Relaxed structures from a DFT study of interstitial O in amorphous In-Zn oxide (In:Zn = 5:1)

They can include metastable forms and reference structures, such as a clean host or a free molecule. Learned potentials proposed many of the starting structures, and made any amorphous part.

A periodic cell (In60O103Zn12, charge -2), relaxed in r2SCAN:
175
Lattice="13.2563 0 0 0 13.2563 0 0 0 13.2563" pbc="T T T"
O 3.217 12.31 0.006
O 10.041 1.521 0.097
O 2.384 2.026 0.132
In 11.844 6.166 0.175
In 1.55 8.327 0.203
O 10.776 11.949 0.638
In 0.873 3.57 0.778
O 7.303 7.345 0.866
O 11.428 8.194 0.934
In 11.881 0.673 0.97
In 4.014 5.281 1.022
O 9.817 6.085 0.992
O 3.118 9.699 1.006
O 7.712 3.696 1.141
O 0.243 9.875 1.056
In 4.213 1.241 1.19
O 2.781 6.987 1.25
Zn 9.361 8.138 1.154
O 0.682 13.079 1.197
In 1.767 11.307 1.398
In 6.341 11.13 1.555
In 9.212 2.29 1.867
O 13.021 2.279 1.947
O 4.84 3.265 1.983
O 2.363 4.307 1.957
O 12.979 5.207 2.05
O 5.284 12.903 2.381
O 10.422 3.795 2.492
Zn 1.43 6.023 2.648
In 3.67 8.457 2.569
O 10.507 0.676 2.688
O 7.961 11.754 2.669
In 10.074 11.786 2.742
O 4.858 6.535 2.782
In 12.421 8.684 2.826
O 5.729 9.362 2.759
O 3.002 1.293 2.905
In 6.807 7.258 2.899
O 8.785 7.833 3.043
O 1.071 7.886 3.048
O 10.703 9.876 3.023
In 0.896 0.845 3.085
O 7.578 1.83 3.129
In 6.627 3.696 3.064
In 9.71 5.738 3.124
O 2.482 11.266 3.353
In 12.215 3.791 3.474
In 3.367 3.398 3.586
O 7.642 5.415 3.59
O 12.761 12.512 3.581
In 7.01 13.231 3.779
O 11.294 7.292 4.014
In 3.777 12.813 4.097
O 2.55 5.374 4.296
O 12.817 1.989 4.513
O 5.131 4.113 4.605
O 3.378 8.457 4.63
In 9.729 8.817 4.633
In 11.343 0.443 4.737
In 0.833 11.393 4.737
In 6.029 9.678 4.837
O 10.125 12.077 4.824
O 10.388 4.826 4.93
In 4.224 6.486 4.863
O 13.144 9.478 4.873
O 5.443 11.648 4.922
O 1.837 0.028 4.951
Zn 1.448 8.132 4.97
O 8.02 9.914 5.24
O 2.239 2.823 5.309
O 12.91 4.677 5.401
O 5.958 7.675 5.391
O 4.755 0.862 5.538
O 7.764 0.049 5.7
O 7.842 3.448 5.931
In 11.626 6.375 5.891
In 1.61 4.768 6.088
O 9.488 7.181 6.144
In 0.736 1.352 6.159
O 10.488 1.768 6.207
In 8.967 11.422 6.391
Zn 11.593 3.469 6.513
In 6.04 4.31 6.456
In 8.962 5.156 6.468
O 1.552 6.844 6.477
O 10.328 9.701 6.618
O 12.619 12.994 6.577
In 3.553 2.046 6.737
O 1.27 10.777 6.698
In 5.905 12.774 6.764
In 8.455 1.739 6.853
O 4.411 5.79 6.88
In 12.426 9.706 6.87
O 12.271 7.69 7.406
O 7.198 5.764 7.452
O 12.876 2.449 7.59
O 10.796 4.915 7.554
In 5.733 7.343 7.586
O 7.292 11.497 7.745
O 2.172 0.893 7.777
O 4.963 3.117 7.751
O 2.236 3.792 7.879
In 9.109 8.246 7.87
In 2.872 10.275 7.864
O 4.469 11.736 7.949
In 11.314 0.759 8.019
O 6.895 0.927 8.082
Zn 0.524 12.27 8.117
O 9.985 12.184 8.174
In 0.804 7.076 8.394
O 7.106 8.651 8.35
O 4.37 8.86 8.369
O 12.586 10.713 8.703
O 9.488 1.473 8.764
In 3.799 4.855 8.771
In 1.082 2.118 9.131
O 7.601 3.541 9.108
O 1.617 8.88 9.054
In 6.097 10.361 9.09
O 9.256 6.527 9.264
O 1.948 11.571 9.307
In 8.257 12.896 9.306
O 12.892 0.442 9.385
In 5.969 2.272 9.435
In 11.05 5.422 9.641
O 13.077 5.763 9.609
O 5.383 6.114 9.567
O 9.569 9.24 9.609
O 2.517 6.312 9.74
In 10.78 10.829 9.72
In 7.433 5.543 9.826
In 3.641 12.675 9.76
In 3.38 8.233 10.194
O 5.334 0.461 10.26
O 10.939 3.455 10.401
O 4.585 3.602 10.37
In 9.031 2.714 10.49
In 0.654 10.258 10.498
O 4.464 10.73 10.485
O 7.46 11.288 10.453
O 2.474 0.963 10.676
O 1.159 3.325 10.772
O 10.408 12.477 10.961
O 8.053 0.931 11.109
Zn 12.255 13.058 11.1
In 9.519 7.901 11.167
O 11.948 9.721 11.212
In 1.113 5.445 11.261
Zn 4.669 5.746 11.45
Zn 12.385 2.933 11.493
O 7.635 6.959 11.502
In 3.186 2.792 11.617
O 10.791 6.354 11.579
O 7.881 4.109 11.655
O 2.208 9.356 11.694
O 4.522 7.743 11.844
O 0.358 11.866 11.835
Zn 6.308 0.232 11.908
Zn 7.726 10.507 12.162
O 12.765 1.252 12.346
O 2.967 4.859 12.323
In 1.518 0.244 12.47
O 0.392 6.966 12.522
In 3.995 10.4 12.461
O 12.882 4.407 12.64
Zn 6.25 7.937 12.637
In 9.253 13.035 12.597
O 5.304 1.748 12.758
O 9.254 9.394 12.761
Zn 6.433 3.288 12.928
O 5.683 5.153 13.027
O 6.004 9.956 13.091
O 7.343 12.328 13.143
In 8.041 5.538 13.223
In 11.599 10.083 13.199

A periodic cell (In60O103Zn12, charge -2), relaxed in HSE06:
175
Lattice="13.2563 0 0 0 13.2563 0 0 0 13.2563" pbc="T T T"
O 10.055 1.493 0.128
O 2.406 2.033 0.107
In 11.849 6.168 0.182
In 1.553 8.321 0.224
O 10.792 11.922 0.649
In 0.879 3.57 0.778
O 7.307 7.301 0.854
O 11.422 8.205 0.934
In 11.899 0.651 0.975
In 3.993 5.272 1.014
O 9.838 6.061 1.025
O 3.117 9.685 1.01
O 0.256 9.872 1.043
In 4.235 1.294 1.197
O 7.739 3.699 1.154
Zn 9.368 8.121 1.165
O 0.69 13.075 1.196
O 2.8 6.991 1.274
In 1.77 11.301 1.387
In 6.355 11.15 1.536
In 9.231 2.279 1.878
O 13.046 2.265 1.937
O 4.84 3.303 1.969
O 2.363 4.301 1.961
O 12.985 5.173 2.035
O 5.299 12.912 2.372
In 3.73 8.46 2.546
O 10.412 3.772 2.57
O 10.529 0.654 2.683
Zn 1.43 6.012 2.653
O 7.959 11.757 2.665
In 10.066 11.778 2.747
In 12.376 8.681 2.837
O 5.755 9.367 2.752
O 3.019 1.308 2.894
O 4.857 6.556 2.857
In 6.806 7.225 2.862
O 0.975 7.84 3.043
O 10.678 9.871 3.048
In 0.916 0.834 3.079
O 7.594 1.817 3.117
In 6.632 3.668 3.057
O 8.761 7.817 3.055
In 9.685 5.712 3.16
O 2.478 11.316 3.334
In 12.244 3.767 3.446
In 3.385 3.417 3.592
O 7.615 5.399 3.576
O 12.788 12.517 3.596
In 7.016 13.228 3.771
O 11.255 7.295 4.03
In 3.788 12.827 4.084
O 2.591 5.375 4.304
O 12.822 1.985 4.496
O 5.17 3.935 4.617
O 3.302 8.506 4.566
In 9.711 8.797 4.646
In 11.359 0.435 4.725
In 0.863 11.405 4.741
In 6.071 9.711 4.812
O 10.11 12.102 4.82
O 1.845 0.048 4.939
In 4.149 6.606 4.925
Zn 1.395 8.143 4.946
O 13.137 9.517 4.872
O 5.454 11.658 4.905
O 10.34 4.851 4.984
O 8.04 9.921 5.239
O 2.231 2.834 5.29
O 12.895 4.691 5.362
O 5.859 7.78 5.489
O 4.724 0.824 5.567
O 7.747 0.056 5.689
In 11.599 6.371 5.888
O 7.861 3.469 6.01
In 0.73 1.357 6.141
In 1.59 4.769 6.057
O 10.484 1.75 6.189
O 9.472 7.193 6.186
In 6.037 4.324 6.435
In 8.981 11.424 6.39
Zn 11.567 3.473 6.483
O 1.592 6.84 6.464
In 8.966 5.169 6.557
O 10.325 9.704 6.623
O 12.623 13.003 6.571
In 3.547 2.066 6.704
O 1.301 10.781 6.693
In 8.453 1.723 6.833
In 5.903 12.768 6.761
O 4.431 5.797 6.865
In 12.416 9.713 6.859
O 12.321 7.691 7.339
O 7.176 5.772 7.457
O 12.864 2.455 7.557
O 10.816 4.919 7.579
In 5.731 7.356 7.627
O 4.948 3.13 7.728
O 7.295 11.495 7.723
O 2.16 0.942 7.751
O 2.219 3.832 7.847
In 9.088 8.256 7.892
In 2.878 10.286 7.885
In 11.308 0.759 7.995
O 4.487 11.73 7.972
O 6.894 0.923 8.079
Zn 0.525 12.267 8.112
O 9.981 12.183 8.184
In 0.817 7.084 8.369
O 7.102 8.659 8.401
O 4.361 8.867 8.411
O 9.487 1.481 8.736
In 3.788 4.857 8.744
O 12.589 10.707 8.689
In 1.054 2.129 9.09
O 7.561 3.539 9.149
O 1.618 8.879 9.058
In 6.091 10.383 9.089
O 9.241 6.499 9.268
O 1.963 11.58 9.306
In 8.253 12.899 9.286
O 12.88 0.459 9.357
In 5.931 2.275 9.403
O 13.057 5.84 9.625
O 5.375 6.09 9.565
O 9.643 9.199 9.612
In 11.048 5.422 9.662
O 2.51 6.304 9.733
In 10.796 10.824 9.721
In 7.419 5.535 9.844
In 3.657 12.673 9.792
In 3.36 8.211 10.2
O 5.333 0.489 10.271
O 4.531 3.588 10.347
O 10.909 3.467 10.425
O 7.484 11.279 10.423
In 9.013 2.71 10.467
In 0.675 10.265 10.498
O 4.489 10.775 10.515
O 2.464 0.961 10.671
O 1.121 3.337 10.719
O 10.448 12.447 10.977
O 8.106 0.908 11.097
Zn 12.286 13.065 11.084
In 9.506 7.884 11.172
O 11.984 9.749 11.219
In 1.085 5.459 11.253
Zn 4.641 5.729 11.442
Zn 12.359 2.929 11.512
O 7.641 6.935 11.505
In 3.102 2.817 11.565
O 10.784 6.355 11.597
O 7.897 4.107 11.671
O 2.211 9.332 11.697
O 4.525 7.735 11.827
O 0.394 11.881 11.809
Zn 6.353 0.244 11.902
Zn 7.723 10.505 12.146
O 2.92 4.858 12.316
O 12.769 1.246 12.354
In 1.534 0.241 12.475
In 3.987 10.383 12.461
O 12.895 4.404 12.64
O 0.402 6.951 12.564
Zn 6.254 7.914 12.626
In 9.291 13.026 12.587
O 9.237 9.361 12.745
O 5.392 1.709 12.82
Zn 6.442 3.302 12.944
O 5.648 5.147 13.027
O 5.995 9.959 13.1
O 7.397 12.302 13.125
In 8.083 5.518 13.227
In 11.62 10.077 13.195
O 3.188 12.264 13.242
